Relaxed point defects in Mg3ZnTe4 (P-43m)

Each is one defect in a periodic cell, named by the atoms that it adds and removes. Nearby atoms may have rearranged, and its site needn't be the most stable one. Unless it was free, the lattice is the bulk crystal's, which may come from another functional.

One Te vacancy (Mg18Te23Zn6, charge +2), relaxed in r2SCAN:
47
Lattice="6.5154 -6.5154 6.5154 6.5154 -6.5154 -6.5154 6.5154 13.0307 0" pbc="T T T"
Te 11.348 4.856 -4.877
Te 11.429 -1.602 -4.777
Mg 9.744 0.171 -3.312
Mg 13.008 3.248 -3.339
Zn 9.752 3.297 -3.291
Mg 9.729 6.494 -3.311
Mg 10.194 -6.876 -2.863
Zn 10.158 -2.881 -2.91
Mg 6.156 -2.838 -2.859
Te 14.716 -1.696 -1.695
Te 4.814 1.629 -1.701
Te 11.364 1.707 -1.707
Te 8.159 4.848 -1.688
Te 14.687 4.81 -1.683
Te 11.322 8.171 -1.681
Te 11.425 -4.769 -1.645
Te 8.271 -1.615 -1.644
Mg 3.669 3.67 -0.338
Mg 16.309 -3.26 -0.035
Mg 16.222 3.157 -0.006
Mg 9.788 3.29 -0.04
Mg 9.674 9.71 -0.009
Mg 9.736 -3.308 0.106
Te 11.296 -8.195 1.638
Te 8.115 -4.915 1.628
Te 14.661 -4.825 1.601
Te 4.838 -1.739 1.633
Te 8.214 1.629 1.577
Te 11.338 -1.705 1.674
Te 14.628 1.621 1.652
Te 11.375 4.826 1.65
Te 8.142 8.117 1.651
Mg 9.676 -6.554 3.238
Mg 6.479 -3.353 3.24
Zn 9.722 -3.314 3.175
Mg 13.038 -3.274 3.239
Mg 9.748 -0.003 3.222
Mg 6.686 3.214 3.187
Zn 9.805 3.229 3.222
Zn 16.156 3.207 3.229
Mg 9.776 6.463 3.222
Zn 9.72 9.646 3.229
Mg 12.984 3.218 3.256
Te 8.142 -1.702 4.812
Te 11.338 1.617 4.836
Te 14.65 4.814 4.846
Te 11.328 8.141 4.839

One Te vacancy (Mg18Te23Zn6, charge -2), loosely relaxed in r2SCAN:
47
Lattice="6.5154 -6.5154 6.5154 6.5154 -6.5154 -6.5154 6.5154 13.0307 0" pbc="T T T"
Te 11.333 -1.784 -4.863
Te 11.29 4.778 -4.878
Te 8.185 1.622 -4.61
Mg 6.896 -3.216 -3.955
Zn 9.514 -3.758 -3.638
Mg 13.069 3.307 -3.288
Mg 9.82 6.552 -3.273
Mg 9.873 -0.192 -3.162
Zn 9.778 3.223 -3.188
Mg 12.713 -3.452 -3.125
Mg 6.419 3.216 -3.071
Mg 10.216 -6.154 -2.972
Te 5.047 -4.751 -1.953
Te 8.226 -8.022 -1.805
Te 11.316 -11.234 -1.704
Te 8.305 -1.928 -1.712
Te 14.602 -1.683 -1.685
Te 8.227 4.881 -1.65
Te 8.23 11.284 -1.66
Te 11.432 1.704 -1.641
Te 4.57 1.773 -1.481
Te 12.004 -5.153 -1.07
Mg 10.005 -3.484 -0.162
Mg 9.689 -9.621 -0.055
Mg 3.475 -3.287 -0.101
Mg 16.091 -3.317 0.037
Mg 9.789 3.274 0.027
Mg 2.645 3.294 0.288
Te 11.28 -8.061 1.612
Te 8.198 -4.846 1.639
Te 4.851 -1.556 1.62
Te 8.285 8.26 1.632
Te 11.365 -1.746 1.716
Te 8.127 1.729 1.652
Te 14.713 1.722 1.656
Te 11.331 4.856 1.756
Mg 6.504 -3.2 3.12
Mg 9.726 -0.001 3.146
Zn 9.869 -9.71 3.175
Zn 3.28 -3.09 3.18
Mg 9.735 -6.46 3.304
Zn 9.685 -3.227 3.285
Mg 13.007 3.223 3.306
Zn 9.646 3.278 3.268
Mg 9.72 6.549 3.334
Te 8.093 -1.597 4.726
Te 11.234 1.679 4.841

One Mg vacancy (Mg17Te24Zn6, charge -2), relaxed in r2SCAN:
47
Lattice="6.5154 -6.5154 6.5154 6.5154 -6.5154 -6.5154 6.5154 13.0307 0" pbc="T T T"
Te 8.093 -4.849 -4.885
Te 11.294 -1.698 -4.835
Te 8.24 1.642 -4.817
Te 11.312 4.87 -4.822
Mg 9.735 -6.447 -3.416
Zn 9.754 -9.74 -3.258
Zn 3.623 -3.261 -3.261
Zn 9.407 -3.256 -3.257
Mg 12.932 -3.266 -3.257
Mg 6.523 3.193 -3.258
Zn 9.773 3.26 -3.253
Mg 13.028 3.322 -3.26
Mg 9.775 -0.067 -3.134
Mg 9.778 6.583 -3.144
Te 11.317 -11.317 -1.665
Te 8.19 -8.129 -1.724
Te 11.266 -4.821 -1.704
Te 1.772 -1.694 -1.703
Te 14.689 -1.701 -1.673
Te 4.841 1.617 -1.723
Te 11.385 1.722 -1.656
Te 8.165 4.802 -1.659
Te 4.92 -4.897 -1.649
Te 8.117 -1.618 -1.64
Mg 9.731 -3.139 -0.062
Mg 9.819 9.647 -0.065
Mg 9.786 -9.628 0.042
Mg 16.291 -3.261 0.017
Mg 3.245 3.116 0.043
Mg 9.774 3.264 0.023
Te 11.455 -8.184 1.633
Te 8.197 -4.796 1.655
Te 4.83 -1.723 1.651
Te 11.398 -1.683 1.696
Te 8.199 1.673 1.71
Te 14.77 1.696 1.673
Te 11.35 4.847 1.715
Te 8.152 8.196 1.697
Mg 9.814 -6.584 3.1
Mg 6.515 -3.258 3.258
Zn 9.793 -3.29 3.258
Mg 9.798 -0.025 3.278
Zn 9.772 3.259 3.272
Mg 13.134 3.266 3.257
Mg 9.75 6.541 3.285
Te 8.231 -1.712 4.846
Te 11.376 1.7 4.836

One Zn vacancy (Mg18Te24Zn5, charge -2), loosely relaxed in r2SCAN:
47
Lattice="6.5154 -6.5154 6.5154 6.5154 -6.5154 -6.5154 6.5154 13.0307 0" pbc="T T T"
Te 8.066 -4.965 -4.974
Te 8.2 1.622 -4.815
Te 11.344 4.801 -4.836
Zn 9.778 -9.686 -3.268
Mg 9.772 -6.264 -3.258
Mg 6.776 -3.253 -3.256
Mg 12.773 -3.256 -3.255
Zn 3.344 -3.248 -3.253
Mg 9.778 -0.251 -3.26
Zn 9.766 3.183 -3.267
Mg 13.032 3.258 -3.209
Mg 9.817 6.511 -3.233
Te 8.2 -8.143 -1.681
Te 4.898 -4.827 -1.682
Te 1.71 -1.688 -1.702
Te 14.653 -1.681 -1.679
Te 11.343 1.633 -1.685
Te 4.817 1.698 -1.653
Te 8.204 4.81 -1.701
Te 11.478 -4.969 -1.539
Te 8.071 -1.544 -1.538
Mg 9.775 -3.257 -0.218
Mg 9.795 -9.711 -0.002
Mg 16.222 -3.276 0.003
Mg 3.325 -3.234 0
Mg 9.75 3.197 -0.002
Mg 3.26 3.26 0.214
Te 4.973 4.97 1.538
Te 11.41 -8.206 1.701
Te 8.216 -4.819 1.657
Te 11.337 -1.698 1.658
Te 4.833 -1.618 1.697
Te 8.136 1.694 1.703
Te 14.748 1.69 1.685
Te 11.316 4.831 1.684
Te 8.206 8.235 1.673
Mg 9.812 -6.491 3.23
Mg 13.007 -3.295 3.234
Mg 6.54 -3.22 3.23
Mg 9.734 -0.024 3.227
Zn 9.775 -3.257 3.274
Zn 9.686 3.258 3.261
Mg 13.029 3.257 3.254
Mg 9.73 6.524 3.278
Te 4.822 -4.804 4.809
Te 11.314 1.69 4.812
Te 8.215 -1.697 4.861

One interstitial Te atom (Mg18Te25Zn6, charge -2), relaxed in r2SCAN:
49
Lattice="6.5154 -6.5154 6.5154 6.5154 -6.5154 -6.5154 6.5154 13.0307 0" pbc="T T T"
Te 8.24 1.74 -4.901
Te 11.379 4.904 -4.859
Te 8.003 -4.705 -4.708
Te 11.239 -1.501 -4.696
Mg 10.021 -6.384 -3.518
Zn 9.807 3.288 -3.286
Mg 13.051 3.295 -3.285
Mg 9.713 6.513 -3.306
Zn 9.663 -3.152 -3.205
Mg 6.41 -3.136 -3.164
Zn 16.204 2.952 -3.168
Mg 9.684 0.104 -3.146
Te 4.79 1.743 -2.202
Te 8.28 -8.19 -1.791
Te 14.67 -1.837 -1.728
Te 11.39 1.778 -1.661
Te 8.193 4.815 -1.698
Te 11.28 8.137 -1.698
Te 1.77 -1.66 -1.641
Te 7.98 -1.457 -1.603
Te 11.144 -4.666 -1.495
Te 17.82 1.458 -1.461
Mg 16.355 -3.217 -0.022
Mg 9.569 -3.051 0.014
Mg 16.188 3.206 -0.039
Mg 9.995 3.462 0.043
Mg 3.543 2.977 0.136
Mg 9.613 9.508 0.051
Te 5.33 1.155 1.203
Te 11.352 -1.485 1.538
Te 11.26 -8.237 1.592
Te 8.007 -4.819 1.556
Te 14.602 1.673 1.676
Te 11.541 5.059 1.745
Te 7.996 7.965 1.722
Te 4.726 -2.218 1.795
Te 8.712 1.799 1.785
Mg 9.65 -6.494 3.015
Zn 9.713 -3.189 3.018
Mg 13.025 -3.125 3.008
Mg 6.361 2.969 3.009
Zn 16.268 3.239 3.237
Mg 13.08 3.329 3.324
Mg 9.71 6.438 3.345
Mg 9.96 -0.001 3.447
Zn 10.046 3.331 3.363
Mg 6.506 -3.459 3.479
Te 8.322 -1.801 4.879
Te 11.578 1.696 5.017

One interstitial Zn atom (Mg18Te24Zn7, charge +2), relaxed in r2SCAN:
49
Lattice="6.5154 -6.5154 6.5154 6.5154 -6.5154 -6.5154 6.5154 13.0307 0" pbc="T T T"
Te 8.148 -4.796 -4.794
Te 11.299 -1.632 -4.801
Te 8.115 1.682 -4.797
Te 11.281 4.889 -4.841
Zn 9.884 -3.37 -3.377
Mg 9.763 -6.515 -3.263
Mg 12.932 3.33 -3.265
Zn 3.247 -3.245 -3.226
Mg 6.469 -3.215 -3.188
Mg 9.714 0.059 -3.205
Mg 6.499 3.255 -3.169
Zn 9.714 3.306 -3.228
Mg 9.732 6.543 -3.206
Zn 16.011 3.065 -3.02
Te 8.168 -8.152 -1.658
Te 11.331 -4.808 -1.663
Te 14.682 -1.664 -1.69
Te 11.331 1.708 -1.66
Te 17.83 1.696 -1.691
Te 4.83 -4.828 -1.628
Te 1.648 -1.64 -1.646
Te 8.136 4.877 -1.617
Te 8.079 -1.557 -1.538
Te 4.917 1.587 -1.52
Mg 3.271 -3.196 -0.002
Mg 9.748 -3.229 0.006
Zn 6.493 0.023 0.037
Mg 9.71 3.244 -0.004
Mg 3.24 3.264 0.011
Mg 9.777 -9.727 0.069
Mg 16.224 -3.268 0.074
Te 4.93 -1.54 1.585
Te 8.057 1.581 1.583
Te 11.365 -8.149 1.71
Te 8.194 -4.838 1.716
Te 11.347 -1.676 1.727
Te 14.702 1.689 1.682
Te 11.335 4.819 1.666
Te 8.147 8.263 1.655
Zn 9.561 -3.054 3.104
Mg 6.456 -3.23 3.246
Mg 6.514 3.267 3.233
Mg 9.731 6.536 3.187
Mg 9.791 -6.518 3.321
Mg 9.735 0.052 3.258
Mg 13.072 3.255 3.272
Zn 9.999 3.495 3.508
Te 8.161 -1.662 4.864
Te 11.328 1.68 4.869
